Relaxed structures: I-42d CuBS2(110) on P63/mmc WSe2(0001)

2 cells of CuBS2(110) on 7 of WSe2(0001), with [1-11] along [1-100]; the film is strained by +4.2% and −0.1% in the plane and −1.0% along its normal. The learned potential PET-MAD placed the film on the substrate, for up to three pairs of terminations. DFT then relaxed up to 6 Å on each side of the interface, with the rest of the substrate held and the rest of the film rigid, and the same atoms of each slab alone.

The interface (22 B, 22 Cu, 44 S, 56 Se and 28 W atoms), relaxed in r2SCAN+rVV10:
172
Lattice="0 5.7146 0 -11.5476 -2.8573 0 0 0 57.6" pbc="T T F"
Se -9.892 -1.912 6.624
Se -11.541 0.946 6.624
Se -8.242 0.946 6.624
Se -4.942 0.946 6.624
Se -1.643 0.946 6.624
Se -6.592 3.803 6.624
Se -3.293 3.803 6.624
W -11.544 -0.959 8.287
W -8.245 -0.959 8.287
W -4.945 -0.959 8.287
W -9.894 1.898 8.287
W -6.595 1.898 8.287
W -3.296 1.898 8.287
W -1.646 4.755 8.287
Se -9.894 -1.912 9.948
Se -11.544 0.945 9.948
Se -8.245 0.945 9.948
Se -4.945 0.945 9.948
Se -1.646 0.945 9.948
Se -6.595 3.803 9.948
Se -3.296 3.802 9.948
Se -8.248 -0.952 13.264
Se -4.949 -0.952 13.264
Se -9.898 1.905 13.264
Se -6.599 1.905 13.264
Se -3.299 1.905 13.264
Se 0 1.905 13.264
Se -1.65 4.762 13.264
W -9.898 -1.905 14.93
W -8.248 0.952 14.93
W -4.949 0.952 14.93
W -1.65 0.952 14.93
W -6.599 3.81 14.93
W -3.299 3.81 14.93
W 0 3.81 14.93
Se -8.248 -0.952 16.596
Se -4.949 -0.952 16.596
Se -9.898 1.905 16.596
Se -6.599 1.905 16.596
Se -3.299 1.905 16.596
Se 0 1.905 16.596
Se -1.65 4.762 16.596
Se -9.898 -1.905 19.805
Se -8.248 0.952 19.805
Se -4.949 0.952 19.805
Se -1.65 0.952 19.805
Se -6.599 3.81 19.805
Se -3.299 3.81 19.805
Se 0 3.81 19.805
W -8.248 -0.952 21.471
W -4.949 -0.952 21.471
W -9.898 1.905 21.471
W -6.599 1.905 21.471
W -3.299 1.905 21.471
W 0 1.905 21.471
W -1.65 4.762 21.471
Se -9.898 -1.905 23.138
Se -8.248 0.952 23.138
Se -4.949 0.952 23.138
Se -1.65 0.952 23.138
Se -6.599 3.81 23.138
Se -3.299 3.81 23.138
Se 0 3.81 23.138
Se -8.25 -0.962 26.41
Se -4.941 -0.959 26.428
Se -9.902 1.893 26.41
Se -6.592 1.896 26.416
Se -3.297 1.899 26.436
Se -0.006 1.886 26.422
Se -1.657 4.753 26.431
W -9.895 -1.919 28.083
W -11.546 0.935 28.08
W -8.248 0.945 28.075
W -4.948 0.947 28.095
W -1.65 0.942 28.101
W -6.601 3.803 28.079
W -3.3 3.8 28.106
Se -8.246 -0.953 29.741
Se -9.901 1.883 29.739
Se -6.606 1.903 29.747
Se -11.536 -0.966 29.756
Se -4.966 -0.96 29.756
Se -3.303 1.894 29.776
Se -1.634 4.747 29.756
S -9.084 3.32 32.786
S -3.318 4.737 32.781
S -6.754 1.284 33.326
S -0.978 2.725 33.323
Cu -4.506 0.801 33.447
Cu -10.279 -0.621 33.452
B -7.549 3.014 33.646
B -1.781 4.445 33.646
S -6.534 -1.55 34.713
S -0.762 -0.116 34.707
Cu -9.949 2.526 34.728
Cu -4.176 3.958 34.73
B -7.173 0.286 34.917
B -1.403 1.719 34.912
S -9.154 0.399 35.116
S -3.384 1.827 35.111
S -6.268 1.099 36.471
S -0.496 2.53 36.468
B -10.056 -0.383 36.653
B -4.282 1.045 36.653
Cu -7.194 3.177 36.677
Cu -1.418 4.61 36.673
S -9.481 -2.245 36.803
S -3.705 -0.817 36.804
S -9.478 0.611 38.221
S -3.704 2.039 38.221
Cu -7.201 0.338 38.363
Cu -1.427 1.767 38.363
B -10.041 2.47 38.394
B -4.267 3.899 38.394
S -6.258 3.973 38.579
S -0.484 5.402 38.579
S -9.144 3.258 39.944
S -3.37 4.687 39.944
B -7.153 3.185 40.13
B -1.379 4.613 40.13
Cu -10.083 -0.38 40.16
Cu -4.309 1.049 40.16
S -6.589 1.325 40.302
S -0.816 2.753 40.302
S -6.591 -1.532 41.702
S -0.817 -0.103 41.702
Cu -10.088 2.481 41.844
Cu -4.314 3.91 41.844
B -7.154 0.327 41.875
B -1.38 1.756 41.875
S -9.145 0.402 42.06
S -3.371 1.83 42.06
S -6.257 1.115 43.425
S -0.483 2.544 43.425
B -10.04 -0.387 43.611
B -4.266 1.042 43.611
Cu -7.196 3.192 43.641
Cu -1.422 4.621 43.641
S -9.476 -2.247 43.783
S -3.702 -0.818 43.783
S -9.478 0.611 45.183
S -3.704 2.039 45.183
Cu -7.201 0.338 45.325
Cu -1.427 1.767 45.325
B -10.041 2.47 45.356
B -4.267 3.899 45.356
S -6.258 3.973 45.541
S -0.484 5.402 45.541
S -9.14 3.265 46.915
S -3.366 4.694 46.915
Cu -10.104 -0.375 47.131
Cu -4.331 1.054 47.131
B -7.147 3.184 47.082
B -1.373 4.612 47.082
S -6.612 1.32 47.261
S -0.838 2.749 47.261
S -6.59 -1.526 48.635
S -0.817 -0.098 48.635
B -7.199 0.308 48.84
B -1.425 1.736 48.84
Cu -10.051 2.722 48.959
Cu -4.277 4.151 48.959
S -9.195 0.474 49.05
S -3.421 1.903 49.05
B -10.144 -0.785 50.078
B -4.37 0.643 50.078
Cu -7.452 2.943 50.258
Cu -1.678 4.372 50.258
S -6.271 0.965 50.399
S -0.497 2.394 50.399
S -9.461 -2.155 50.993
S -3.687 -0.727 50.993

The strained slab of I-42d CuBS2(110) alone (22 B, 22 Cu and 44 S atoms), relaxed in r2SCAN+rVV10:
88
Lattice="0 5.7146 0 -11.5476 -2.8573 0 0 0 32" pbc="T T F"
S -9.073 3.302 6.863
S -3.299 4.731 6.863
S -6.737 1.278 7.449
S -0.963 2.706 7.451
Cu -10.262 -0.671 7.618
Cu -4.489 0.758 7.617
B -7.55 3.003 7.753
B -1.776 4.432 7.752
S -6.54 -1.561 8.833
S -0.766 -0.133 8.833
Cu -9.937 2.537 8.831
Cu -4.164 3.966 8.83
B -7.172 0.279 9.036
B -1.398 1.706 9.037
S -9.152 0.401 9.24
S -3.379 1.83 9.239
S -6.269 1.092 10.594
S -0.496 2.521 10.594
B -10.056 -0.387 10.777
B -4.282 1.042 10.777
Cu -7.196 3.17 10.802
Cu -1.422 4.599 10.802
S -9.482 -2.25 10.924
S -3.709 -0.822 10.924
S -9.481 0.606 12.344
S -3.708 2.035 12.344
Cu -7.205 0.333 12.486
Cu -1.431 1.762 12.486
B -10.044 2.465 12.517
B -4.271 3.894 12.517
S -6.261 3.968 12.701
S -0.487 5.397 12.701
S -9.148 3.253 14.067
S -3.374 4.682 14.067
Cu -10.086 -0.385 14.282
Cu -4.312 1.044 14.282
B -7.156 3.18 14.252
B -1.382 4.608 14.252
S -6.593 1.32 14.425
S -0.819 2.749 14.425
S -6.594 -1.537 15.825
S -0.821 -0.108 15.825
B -7.158 0.322 15.998
B -1.384 1.751 15.998
Cu -10.091 2.476 15.967
Cu -4.318 3.905 15.967
S -9.148 0.397 16.183
S -3.374 1.825 16.183
S -6.261 1.11 17.548
S -0.487 2.539 17.548
B -10.043 -0.392 17.733
B -4.269 1.037 17.733
Cu -7.199 3.187 17.764
Cu -1.425 4.616 17.764
S -9.48 -2.252 17.906
S -3.706 -0.823 17.906
S -9.481 0.606 19.306
S -3.708 2.035 19.306
Cu -7.205 0.333 19.448
Cu -1.431 1.762 19.448
B -10.044 2.465 19.479
B -4.271 3.894 19.479
S -6.261 3.968 19.664
S -0.487 5.397 19.664
S -9.143 3.261 21.037
S -3.369 4.689 21.037
B -7.151 3.179 21.205
B -1.377 4.608 21.205
Cu -10.108 -0.38 21.253
Cu -4.334 1.049 21.253
S -6.615 1.315 21.384
S -0.842 2.744 21.384
S -6.594 -1.531 22.758
S -0.82 -0.103 22.758
B -7.202 0.303 22.963
B -1.428 1.731 22.963
Cu -10.054 2.717 23.082
Cu -4.28 4.146 23.082
S -9.198 0.469 23.173
S -3.424 1.898 23.173
B -10.147 -0.79 24.201
B -4.373 0.639 24.201
Cu -7.455 2.938 24.38
Cu -1.681 4.367 24.38
S -6.274 0.96 24.522
S -0.5 2.389 24.522
S -9.464 -2.16 25.116
S -3.69 -0.732 25.116
